Relaxed structures from a DFT study of interstitial H at the (101) twin boundary in C54 TiSi2

They can include metastable forms and reference structures, such as a clean host or a free molecule. Learned potentials proposed many of the starting structures, and made any amorphous part.

A slab (112 Si and 56 Ti atoms), relaxed in r2SCAN with the first 20 atoms held:
168
Lattice="8.228 4.885 0 -8.228 4.885 0 0 0 39.89" pbc="T T F"
Ti 1.039 1.684 16.907
Ti -5.15 4.126 16.907
Ti 3.078 4.126 16.907
Ti 1.039 6.569 16.907
Si 2.454 2.659 18.899
Ti -3.07 2.854 18.903
Si -0.406 2.855 18.904
Si -6.565 5.101 18.899
Si 1.663 5.101 18.899
Si -3.705 5.297 18.904
Ti -1.041 5.296 18.903
Si 4.523 5.297 18.904
Ti 7.187 5.296 18.903
Si 2.454 7.544 18.899
Ti -3.07 7.739 18.903
Si -0.406 7.74 18.904
Ti 1.041 1.681 20.889
Ti -5.151 4.123 20.889
Ti 3.077 4.123 20.889
Ti 1.041 6.566 20.889
Si 2.878 5.091 6.014
Si 1.439 3.294 6.326
Si -0.478 0.805 6.392
Si 4.574 3.229 6.449
Si -5.506 6.113 6.437
Ti -1.079 3.2 6.49
Ti -3.008 5.646 6.521
Si -0.414 5.635 6.504
Ti 5.236 5.632 6.471
Ti -1.061 8.077 6.53
Si -3.63 3.214 6.589
Si -6.887 4.099 6.604
Ti 1.041 6.824 8.415
Ti 1.054 1.876 8.465
Ti 3.06 4.311 8.48
Ti -5.122 4.364 8.476
Si 0.32 4.356 8.514
Si 3.777 6.765 8.481
Si -1.756 1.896 8.551
Si -2.32 4.336 8.572
Si 5.856 4.343 8.561
Si -4.355 6.8 8.578
Si -1.745 6.776 8.573
Si 0.201 9.217 8.703
Ti -1.037 0.624 10.632
Ti -3.084 3.059 10.621
Si -0.294 3.065 10.618
Si 2.358 3.094 10.61
Ti 5.148 3.07 10.641
Si -6.461 5.537 10.613
Si -3.805 5.504 10.645
Ti -1.028 5.505 10.636
Si 1.732 5.55 10.58
Si 4.399 5.513 10.611
Si 2.376 7.983 10.592
Si -0.305 7.93 10.687
Si -2.371 1.799 12.7
Si 0.31 1.794 12.696
Si -4.423 4.235 12.699
Si -1.747 4.233 12.701
Ti 1.032 4.24 12.692
Si 3.804 4.241 12.692
Si 6.474 4.24 12.709
Ti -5.14 6.682 12.7
Si -2.362 6.68 12.708
Si 0.323 6.674 12.72
Ti 3.08 6.681 12.697
Ti 1.037 9.119 12.701
Si -0.303 0.522 14.766
Si 1.759 2.947 14.787
Si -3.808 2.965 14.766
Ti -1.03 2.96 14.773
Si 4.417 2.965 14.766
Si -5.871 5.389 14.79
Ti -3.082 5.404 14.774
Si -0.306 5.403 14.772
Si 2.358 5.389 14.789
Ti 5.145 5.405 14.773
Ti -1.03 7.846 14.775
Si 1.762 7.833 14.794
Si -1.756 1.69 16.836
Si -2.354 4.131 16.836
Si 5.873 4.132 16.836
Si -1.758 6.575 16.837
Si 0.293 4.122 16.864
Si -4.404 6.566 16.862
Si 3.825 6.565 16.863
Si 0.293 9.009 16.862
Si 0.291 4.122 20.943
Si -4.402 6.564 20.943
Si 3.827 6.564 20.943
Si 0.291 9.007 20.943
Si -1.757 1.69 20.973
Si -2.355 4.133 20.973
Si 5.874 4.133 20.972
Si -1.756 6.575 20.973
Si -0.305 0.526 23.038
Si 1.76 2.94 23.004
Si -3.805 2.968 23.038
Ti -1.029 2.966 23.038
Si 4.422 2.967 23.036
Si -5.871 5.383 23.003
Ti -3.08 5.409 23.039
Si -0.304 5.412 23.038
Si 2.356 5.383 23.003
Ti 5.147 5.408 23.038
Si 1.761 7.825 23.004
Ti -1.03 7.852 23.04
Si -2.359 1.808 25.112
Si 0.311 1.789 25.108
Si -4.423 4.231 25.108
Si -1.749 4.249 25.115
Ti 1.03 4.23 25.085
Si 3.804 4.228 25.103
Si 6.481 4.25 25.119
Ti -5.143 6.67 25.085
Si -2.363 6.693 25.119
Si 0.308 6.676 25.109
Ti 3.085 6.672 25.084
Ti 1.031 9.116 25.086
Ti -1.031 0.636 27.21
Ti -3.079 3.074 27.203
Si -0.311 3.072 27.182
Si 2.367 3.054 27.17
Ti 5.144 3.08 27.211
Si -6.485 5.505 27.173
Si -3.803 5.515 27.18
Ti -1.025 5.519 27.2
Si 1.752 5.5 27.168
Si 4.437 5.512 27.162
Si 2.362 7.947 27.167
Si -0.307 7.964 27.191
Si 0.311 4.332 29.236
Ti 3.084 4.33 29.24
Ti 1.035 6.784 29.243
Si 3.815 6.758 29.204
Si -1.736 1.94 29.309
Ti 1.036 1.893 29.257
Ti -5.15 4.337 29.251
Si -2.352 4.374 29.284
Si 5.854 4.39 29.321
Si -4.408 6.775 29.258
Si -1.755 6.811 29.28
Si 0.282 9.232 29.271
Si -3.915 3.169 31.193
Si 1.796 3.168 31.313
Si 4.419 3.197 31.336
Si -5.883 5.61 31.341
Si -0.231 5.622 31.292
Si 2.377 5.61 31.314
Si 1.752 8.063 31.322
Si -0.343 0.734 31.402
Ti -1.011 3.215 31.423
Ti -3.072 5.598 31.426
Ti -1.031 8.032 31.386
Ti 5.165 5.666 31.499
Si 0.475 2.038 33.316
Si -2.786 2.983 33.3
Ti 3.051 2.048 33.386
Ti -7.171 4.455 33.4
Ti 1.139 4.47 33.378
Si 3.778 4.485 33.395
Si -1.374 5.01 33.441
Si 0.48 6.921 33.37
Ti 3.048 6.921 33.359
Si -2.616 7.133 33.448
Si 6.692 4.423 33.531
Si -4.642 4.534 33.505

A slab (1 H, 112 Si and 56 Ti atoms), relaxed in r2SCAN with the first 20 atoms held:
169
Lattice="8.228 4.885 0 -8.228 4.885 0 0 0 39.89" pbc="T T F"
Ti 1.039 1.684 16.907
Ti -5.15 4.126 16.907
Ti 3.078 4.126 16.907
Ti 1.039 6.569 16.907
Si 2.454 2.659 18.899
Ti -3.07 2.854 18.903
Si -0.406 2.855 18.904
Si -6.565 5.101 18.899
Si 1.663 5.101 18.899
Si -3.705 5.297 18.904
Ti -1.041 5.296 18.903
Si 4.523 5.297 18.904
Ti 7.187 5.296 18.903
Si 2.454 7.544 18.899
Ti -3.07 7.739 18.903
Si -0.406 7.74 18.904
Ti 1.041 1.681 20.889
Ti -5.151 4.123 20.889
Ti 3.077 4.123 20.889
Ti 1.041 6.566 20.889
Si -0.46 0.736 6.531
Si -3.662 3.19 6.498
Ti -1.078 3.172 6.507
Si 4.566 3.19 6.498
Si 1.469 3.604 6.492
Ti -3.044 5.624 6.514
Si -0.46 5.621 6.531
Ti 5.184 5.624 6.514
Si -5.556 6.185 6.534
Si 2.672 6.185 6.534
Ti -1.078 8.057 6.507
Si 1.469 8.488 6.492
Ti -5.147 4.372 8.434
Ti 3.081 4.372 8.434
Ti 1.02 1.915 8.472
Ti 1.02 6.8 8.472
Si -1.772 1.892 8.567
Si -2.343 4.333 8.565
Si 5.885 4.333 8.565
Si 0.273 4.354 8.58
Si -4.365 6.806 8.618
Si -1.772 6.777 8.567
Si 3.862 6.806 8.618
Si 0.273 9.239 8.58
Ti -1.031 0.622 10.633
Ti -3.08 3.062 10.635
Si -0.292 3.062 10.645
Si 2.365 3.107 10.589
Ti 5.148 3.062 10.635
Si -6.479 5.545 10.597
Ti -1.031 5.507 10.633
Si 1.749 5.545 10.597
Si -0.292 7.947 10.645
Si 2.365 7.992 10.589
Si -3.82 5.497 10.653
Si 4.408 5.497 10.653
Si -2.363 1.795 12.706
Si 0.315 1.794 12.704
Si -4.428 4.236 12.71
Si -1.747 4.238 12.705
Ti 1.031 4.239 12.697
Si 3.8 4.236 12.71
Si 6.481 4.239 12.705
Ti -5.144 6.682 12.695
Si -2.363 6.68 12.706
Si 0.315 6.679 12.704
Ti 3.084 6.682 12.695
Ti 1.031 9.124 12.697
Si -0.303 0.522 14.768
Si 1.76 2.947 14.789
Si -3.807 2.963 14.769
Ti -1.028 2.962 14.774
Si 4.421 2.963 14.769
Si -5.872 5.39 14.789
Ti -3.082 5.403 14.774
Si -0.302 5.407 14.768
Si 2.356 5.39 14.789
Ti 5.146 5.403 14.774
Ti -1.028 7.847 14.774
Si 1.76 7.832 14.789
Si -1.757 1.69 16.837
Si -2.354 4.133 16.837
Si 5.874 4.133 16.837
Si -1.757 6.575 16.837
Si 0.293 4.123 16.863
Si -4.404 6.565 16.863
Si 3.824 6.565 16.863
Si 0.293 9.008 16.863
Si 0.292 4.121 20.943
Si -4.402 6.564 20.943
Si 3.827 6.564 20.944
Si 0.291 9.007 20.944
Si -1.756 1.69 20.973
Si -2.354 4.132 20.973
Si 5.874 4.132 20.973
Si -1.757 6.575 20.972
Si -0.305 0.525 23.039
Si 1.76 2.939 23.004
Si -3.806 2.968 23.038
Ti -1.03 2.966 23.039
Si 4.422 2.967 23.038
Si -5.871 5.382 23.004
Ti -3.08 5.408 23.039
Si -0.305 5.409 23.037
Si 2.357 5.382 23.004
Ti 5.147 5.408 23.038
Ti -1.029 7.849 23.038
Si 1.762 7.825 23.003
Si -2.361 1.805 25.115
Si 0.312 1.788 25.109
Si -4.418 4.233 25.109
Si -1.747 4.248 25.12
Ti 1.033 4.227 25.086
Si 3.805 4.231 25.109
Si 6.475 4.249 25.11
Ti -5.141 6.672 25.085
Si -2.362 6.691 25.118
Si 0.315 6.67 25.102
Ti 3.086 6.672 25.086
Ti 1.033 9.114 25.085
Ti -1.032 0.627 27.199
Ti -3.084 3.077 27.201
Si -0.304 3.071 27.185
Si 2.374 3.061 27.174
Ti 5.15 3.077 27.208
Si -6.472 5.503 27.168
Si -3.799 5.52 27.188
Ti -1.027 5.519 27.212
Si 1.749 5.496 27.174
Si 4.426 5.515 27.184
Si -0.324 7.95 27.161
Si 2.368 7.943 27.172
Ti -5.148 4.348 29.247
Ti 1.028 6.773 29.244
Si 3.803 6.781 29.243
Si 0.306 9.199 29.195
Si -1.762 1.923 29.273
Ti 1.04 1.889 29.254
Si 0.296 4.328 29.269
Ti 3.084 4.337 29.257
Si -2.356 4.368 29.288
Si 5.855 4.378 29.302
Si -4.397 6.789 29.259
Si -1.736 6.828 29.322
Si -0.174 0.7 31.192
Si -3.876 3.185 31.315
Si 1.784 3.182 31.333
Si -5.84 5.644 31.341
Si 2.297 5.638 31.29
Si 1.72 8.071 31.314
Ti -1.032 3.119 31.401
Si 4.436 3.192 31.356
Ti -3.065 5.593 31.41
Si -0.332 5.632 31.371
Ti 5.128 5.652 31.413
Ti -1.083 8.102 31.512
Si 3.619 4.531 33.331
Si 6.926 5.424 33.297
Ti 3.164 2.061 33.405
Ti -7.138 4.48 33.376
Si -4.579 4.492 33.386
Ti 1.073 4.496 33.384
Si 0.267 6.937 33.431
Ti 2.942 6.929 33.364
Si 0.601 2.088 33.496
Si -2.758 2.466 33.48
Si -1.473 4.489 33.48
Si -2.418 6.623 33.654
H 4.292 3.345 34.243
